Relaxed structures from a DFT study of interstitial O in a stack of amorphous HfO2 between Pt(111) electrodes

They can include metastable forms and reference structures, such as a clean host or a free molecule. Learned potentials proposed many of the starting structures, and made any amorphous part.

A periodic cell (Hf46O93Pt75), relaxed in r2SCAN:
214
Lattice="10.0476 0 0 0.3865 10.0402 0 -0.5314 -0.224 28.2501" pbc="T T T"
Pt 8.951 7.343 0.003
Pt 7.003 9.346 0.016
Pt 4.509 1.206 0.09
Pt 5.331 3.807 0.057
Pt 3.503 5.869 0.114
Pt 6.19 6.452 0.061
Pt 9.708 4.223 2.136
Pt 6.177 0.9 2.242
Pt 8.895 1.539 2.203
Pt 6.974 3.573 2.212
Pt 5.792 8.209 2.216
Pt 3.41 0.139 2.331
Pt 1.493 2.156 2.296
Pt 2.293 4.846 2.328
Pt 7.756 6.211 2.257
Pt 0.395 6.871 2.293
Pt 3.058 7.558 2.312
Pt 8.491 8.906 2.27
Pt 1.139 9.528 2.324
Pt 4.181 2.847 2.353
Pt 4.996 5.531 2.352
Pt 8.528 3.146 4.421
Pt 7.738 0.442 4.492
Pt 5.781 2.442 4.479
Pt 6.565 5.124 4.471
Pt 4.591 7.173 4.541
Pt 7.338 7.807 4.504
Pt 5.386 9.803 4.481
Pt 0.344 1.127 4.555
Pt 3.036 1.783 4.569
Pt 1.132 3.844 4.555
Pt 3.801 4.501 4.57
Pt 9.257 5.795 4.574
Pt 1.863 6.506 4.625
Pt 9.996 8.451 4.625
Pt 2.602 9.132 4.642
Pt 4.632 1.375 6.727
Pt 7.381 2.002 6.654
Pt 5.377 4.058 6.681
Pt 6.149 6.738 6.708
Pt 6.981 9.397 6.725
Pt 1.887 0.724 6.837
Pt 10.023 2.749 6.801
Pt 2.683 3.418 6.825
Pt 8.055 4.695 6.76
Pt 4.193 8.749 6.791
Pt 9.277 0.03 6.864
Pt 0.671 5.403 6.916
Pt 3.407 6.091 6.851
Pt 8.825 7.397 6.913
Pt 1.455 8.054 7.03
Pt 6.945 3.529 8.823
Pt 3.522 0.402 9.048
Pt 6.216 0.857 8.954
Pt 4.115 3.084 9.009
Pt 4.862 5.716 8.962
Pt 5.746 8.405 8.993
Pt 1.482 2.405 9.092
Pt 7.657 6.486 9.064
Pt 8.879 1.613 9.185
Pt 9.512 4.354 9.183
Pt 2.149 5.046 9.179
Pt 3.029 7.739 9.212
Pt 1.189 9.795 9.242
Pt 0.288 7.074 9.325
Pt 8.503 9.062 9.338
O 5.732 2.934 10.459
O 6.308 5.677 10.467
O 8.932 4.439 11.163
O 0.999 0.059 11.298
O 3.339 7.67 11.251
O 9.872 6.88 11.468
Hf 3.94 2.929 11.827
O 1.994 3.461 11.82
Hf 4.997 6.65 11.828
Hf 9.167 0.814 11.869
Hf 6.954 4.004 11.911
Hf 1.436 8.127 11.875
O 3.735 0.837 12.044
O 6.006 8.385 12.039
Hf 0.656 4.887 12.076
O 7.365 -0.019 12.229
Hf 8.052 7.919 12.234
O 4.868 4.645 12.325
O 8.258 2.469 12.482
O 7.091 6.068 12.662
O 5.726 2.276 12.801
Hf 5.483 0.221 13.045
O 1.873 6.329 12.99
O 9.775 8.937 12.988
O 0.336 1.578 13.391
Hf 2.26 0.951 13.574
O 2.226 8.937 13.604
O 3.52 2.622 13.934
O -0.071 4.431 13.885
O 4.67 6.833 13.867
O 7.065 4.013 14.046
O 7.798 7.821 14.255
Hf 8.769 2.72 14.459
O 4.469 9.793 14.528
Hf 2.85 7.269 14.567
Hf 6.638 6.002 14.725
O 6.386 0.941 14.821
Hf 5.377 2.875 14.813
Hf 9.425 8.796 15.14
O 0.613 7.204 15.213
O 8.938 0.847 15.388
O 2.083 1.083 15.551
O 5.129 4.683 15.672
Hf 0.56 5.273 15.726
O 2.559 5.588 15.79
O 8.318 5.639 15.95
O -0.107 3.241 16.133
O 7.386 2.846 16.225
O 5.809 6.953 16.334
Hf 3.733 0.034 16.467
O 3.293 8.036 16.538
O 4.773 1.87 16.594
O 8.069 8.858 16.679
O 0.609 9.263 16.748
Hf 7.11 0.835 16.829
Hf 0.522 1.336 16.898
Hf 4.165 5.866 17.154
Hf 8.303 4.277 17.465
O 0.297 5.186 17.738
O 5.802 9.538 17.665
O 2.14 0.287 17.831
O 8.83 1.242 17.948
Hf 6.859 7.701 17.851
O 6.264 4.359 18.136
Hf 1.749 8.334 18.086
O 3.409 4.2 18.159
Hf 4.888 2.864 18.419
O 1.159 2.64 18.507
O 2.519 6.47 18.65
O 6.61 1.61 18.822
O 5.102 6.863 18.791
O 7.901 6.188 18.872
O 4.123 1.18 19.248
O 8.557 3.734 19.349
Hf 1.546 4.594 19.344
O 0.354 8.002 19.554
O 7.446 8.581 19.635
Hf 2.185 1.297 19.701
O 2.832 8.869 19.742
O 0.291 0.524 19.992
Hf 8.651 1.789 19.951
Hf 5.771 0.112 20.067
Hf 6.677 4.715 20.159
O 5.005 3.582 20.338
Hf 3.776 7.106 20.359
Hf 8.81 7.257 20.516
O 2.36 3.035 20.756
O 0.192 5.415 20.878
O 2.703 5.455 21.028
O 7.448 0.708 21.143
O 5.115 8.595 21.226
O 5.195 5.865 21.346
Hf 1.302 9.048 21.259
O 7.381 3.243 21.378
O -0.265 2.506 21.551
O 7.731 5.813 21.564
O 2.365 0.536 21.668
O 5.046 1.125 21.688
Hf 3.858 3.956 22.038
O 0.081 7.698 22.128
O 2.678 7.749 22.125
O 7.828 8.303 22.274
Hf 9.013 4.242 22.352
Hf 6.246 7.167 22.488
Hf 1.401 6.117 22.722
O 0.14 0.082 22.813
Hf 6.681 1.826 22.781
Hf 1.199 1.898 22.804
Hf 3.932 -0.126 22.905
O 1.001 4.059 23.06
O 3.049 2.573 23.347
O 5.541 3.574 23.255
O 3.09 5.233 23.709
O 9.443 5.758 23.675
O 5.207 8.309 23.824
Hf 9.211 8.855 23.78
O 8.113 3.157 23.901
O 7.836 0.606 23.985
O 5.207 0.924 24.089
O 6.345 6.051 24.117
O 2.522 0.041 24.358
O 0.908 7.574 24.612
O 0.736 2.299 24.796
Hf 2.333 3.789 24.943
Hf 6.157 4.294 25.104
O 8.09 7.754 25.171
Hf 8.912 1.741 25.363
O -0.327 -0.13 25.491
Hf 9.405 6.181 25.606
Hf 5.883 7.626 25.589
O 4.278 3.303 25.686
Hf 1.958 8.97 25.657
O 1.013 4.995 25.944
Hf 5.071 1.338 25.986
O 6.829 2.278 25.992
O 7.973 4.785 26.034
O 3.811 8.15 26.155
O 5.403 5.807 26.345
O 6.259 9.511 26.278
Pt 9.597 2.298 28.013
Pt 1.399 0.311 28.143
Pt 7.84 4.477 28.098
Pt 0.437 4.973 28.095
Pt 6.943 1.855 28.196
Pt 2.153 2.934 28.193
Pt 1.003 7.691 28.15
Pt 3.689 8.31 28.209
Pt 9.196 9.728 28.222

A periodic cell (Hf46O92Pt75), relaxed in r2SCAN:
213
Lattice="10.0476 0 0 0.3865 10.0402 0 -0.5314 -0.224 28.2501" pbc="T T T"
Pt 7.533 2.033 0.007
Pt 2.749 3.123 0.005
Pt 9.034 7.306 0.046
Pt 4.279 8.502 0.006
Pt 9.791 9.922 0.032
Pt 6.271 6.418 0.089
Pt 7.054 9.315 0.052
Pt 4.593 1.187 0.158
Pt 5.403 3.79 0.15
Pt 3.575 5.839 0.168
Pt 9.753 4.194 2.192
Pt 6.246 0.87 2.335
Pt 8.948 1.524 2.277
Pt 1.557 2.136 2.347
Pt 7.035 3.547 2.302
Pt 7.803 6.186 2.284
Pt 5.855 8.194 2.277
Pt 8.554 8.887 2.313
Pt 3.492 0.131 2.409
Pt 4.253 2.831 2.434
Pt 2.356 4.826 2.369
Pt 5.065 5.517 2.431
Pt 0.463 6.842 2.357
Pt 3.142 7.543 2.384
Pt 1.209 9.509 2.387
Pt 8.571 3.121 4.537
Pt 7.785 0.412 4.609
Pt 0.414 1.137 4.613
Pt 3.109 1.784 4.645
Pt 5.853 2.425 4.584
Pt 1.175 3.85 4.6
Pt 6.649 5.125 4.56
Pt 9.331 5.8 4.609
Pt 4.68 7.16 4.635
Pt 7.414 7.797 4.56
Pt 5.462 9.777 4.595
Pt 3.87 4.49 4.651
Pt 1.936 6.501 4.694
Pt 10.085 8.473 4.666
Pt 2.704 9.129 4.718
Pt 4.706 1.361 6.837
Pt 7.417 2.049 6.825
Pt 5.49 4.044 6.788
Pt 8.176 4.737 6.841
Pt 6.259 6.754 6.813
Pt 9.342 0.071 6.912
Pt 1.981 0.718 6.91
Pt 0.052 2.755 6.889
Pt 2.764 3.41 6.878
Pt 3.517 6.09 6.91
Pt 8.948 7.435 6.907
Pt 4.322 8.74 6.938
Pt 7.021 9.398 6.905
Pt 0.813 5.399 7.039
Pt 1.559 8.077 7.075
Pt 5.186 5.638 9.062
Pt 7.787 6.38 9.139
Pt 3.631 0.376 9.2
Pt 6.293 1.006 9.171
Pt 8.939 1.629 9.241
Pt 1.656 2.364 9.158
Pt 4.376 2.965 9.155
Pt 6.997 3.626 9.158
Pt 2.448 5.005 9.234
Pt 3.216 7.733 9.225
Pt 9.662 4.286 9.263
Pt 0.406 7.004 9.347
Pt 5.953 8.427 9.314
Pt 8.607 9.039 9.341
Pt 1.266 9.773 9.283
O 2.89 5.02 11.245
O 0.953 0.015 11.349
O 9.25 4.32 11.265
O 3.277 7.746 11.283
O 10.009 6.799 11.452
Hf 4.835 6.476 11.621
O 5.931 8.293 11.641
Hf 3.836 3.011 11.807
Hf 9.105 0.723 11.886
Hf 7.123 3.929 11.855
O 3.666 0.81 12.048
Hf 8.011 7.83 12.03
Hf 0.968 4.805 12.148
Hf 1.436 8.098 12.061
O 1.835 2.914 12.228
O 7.047 6.016 12.218
O 7.658 9.935 12.164
O 5.122 4.527 12.26
O 5.738 2.237 12.489
O 8.245 2.398 12.514
Hf 5.419 0.199 12.941
O 9.677 8.86 12.964
O 1.89 6.449 13.303
Hf 2.146 1.115 13.499
O 0.161 1.41 13.498
O 4.776 6.82 13.63
O 2.143 9.032 13.735
O 3.659 2.587 13.944
O 0.098 4.377 13.937
O 7.195 4.111 14.001
O 7.673 7.721 14.062
Hf 8.813 2.718 14.464
Hf 6.495 6.061 14.615
Hf 3.227 7.562 14.634
O 4.489 9.517 14.569
O 6.317 0.962 14.673
Hf 5.483 2.894 14.709
Hf 9.329 8.746 15.092
O 8.816 0.859 15.43
O 0.197 7.029 15.419
O 2.067 1.201 15.524
O 5.119 4.662 15.564
Hf 0.838 5.251 15.677
O 2.73 5.813 15.788
O 5.439 7.067 16.146
O 7.365 2.887 16.176
O -0.156 3.3 16.16
O 7.729 5.974 16.271
Hf 3.674 0.104 16.463
O 4.851 1.881 16.533
O 7.922 8.862 16.524
O 3.153 8.266 16.567
O 0.543 9.256 16.664
Hf 7.036 0.846 16.778
Hf 0.425 1.32 16.877
Hf 4.231 5.69 17.212
Hf 8.287 4.391 17.385
O 5.752 9.51 17.615
O 0.259 5.206 17.674
Hf 6.805 7.572 17.651
O 2.013 0.341 17.82
O 8.748 1.135 17.943
Hf 1.674 8.329 18.038
O 3.257 4.041 18.089
O 6.031 4.424 18.064
Hf 4.821 2.791 18.408
O 0.95 2.631 18.58
O 2.515 6.435 18.598
O 5.091 6.838 18.748
O 6.532 1.592 18.788
O 7.828 6.131 18.889
O 4.033 1.105 19.195
O 8.336 3.686 19.216
Hf 1.466 4.576 19.324
O 0.294 7.949 19.535
O 7.395 8.521 19.473
Hf 2.092 1.286 19.691
O 2.763 8.842 19.701
Hf 8.591 1.771 19.904
Hf 5.725 0.025 19.972
O 0.222 0.482 20.002
Hf 6.612 4.691 20.108
O 4.943 3.541 20.315
Hf 3.722 7.086 20.309
Hf 8.72 7.241 20.459
O 2.307 3.013 20.748
O 0.101 5.35 20.834
O 2.628 5.437 20.994
O 7.398 0.655 21.067
O 5.071 8.543 21.188
Hf 1.243 9.006 21.237
O 7.335 3.213 21.345
O 5.113 5.828 21.33
O 9.715 2.487 21.528
O 7.656 5.779 21.543
O 2.31 0.503 21.65
O 5.01 1.05 21.643
Hf 3.808 3.937 22.008
O 0.019 7.653 22.106
O 2.632 7.715 22.091
O 7.759 8.274 22.236
Hf 8.941 4.218 22.345
Hf 6.183 7.12 22.469
Hf 6.623 1.78 22.721
Hf 1.346 6.085 22.69
O 0.096 0.039 22.808
Hf 1.138 1.872 22.775
Hf 3.888 -0.163 22.876
O 0.942 4.035 23.038
O 5.49 3.531 23.224
O 2.991 2.546 23.323
O 3.034 5.208 23.689
O 9.392 5.727 23.673
O 5.162 8.275 23.815
Hf 9.16 8.815 23.76
O 8.025 3.141 23.902
O 7.801 0.583 23.951
O 5.16 0.891 24.078
O 6.286 6.01 24.111
O 2.486 -0.01 24.354
O 0.868 7.543 24.614
O 0.678 2.274 24.773
Hf 2.302 3.758 24.915
Hf 6.142 4.247 25.078
O 8.05 7.711 25.167
Hf 8.862 1.706 25.353
O -0.374 -0.162 25.492
Hf 9.368 6.134 25.605
Hf 5.838 7.601 25.59
O 4.246 3.261 25.66
Hf 1.917 8.943 25.658
Hf 5.052 1.304 25.985
O 6.804 2.232 26.022
O 7.96 4.73 26.047
O 0.988 4.955 25.965
O 3.785 8.135 26.19
O 6.244 9.475 26.308
O 5.425 5.776 26.373
Pt -0.398 2.26 28.038
Pt 7.904 4.437 28.137
Pt 0.511 4.943 28.116
Pt 1.468 0.281 28.183
Pt 1.076 7.667 28.221
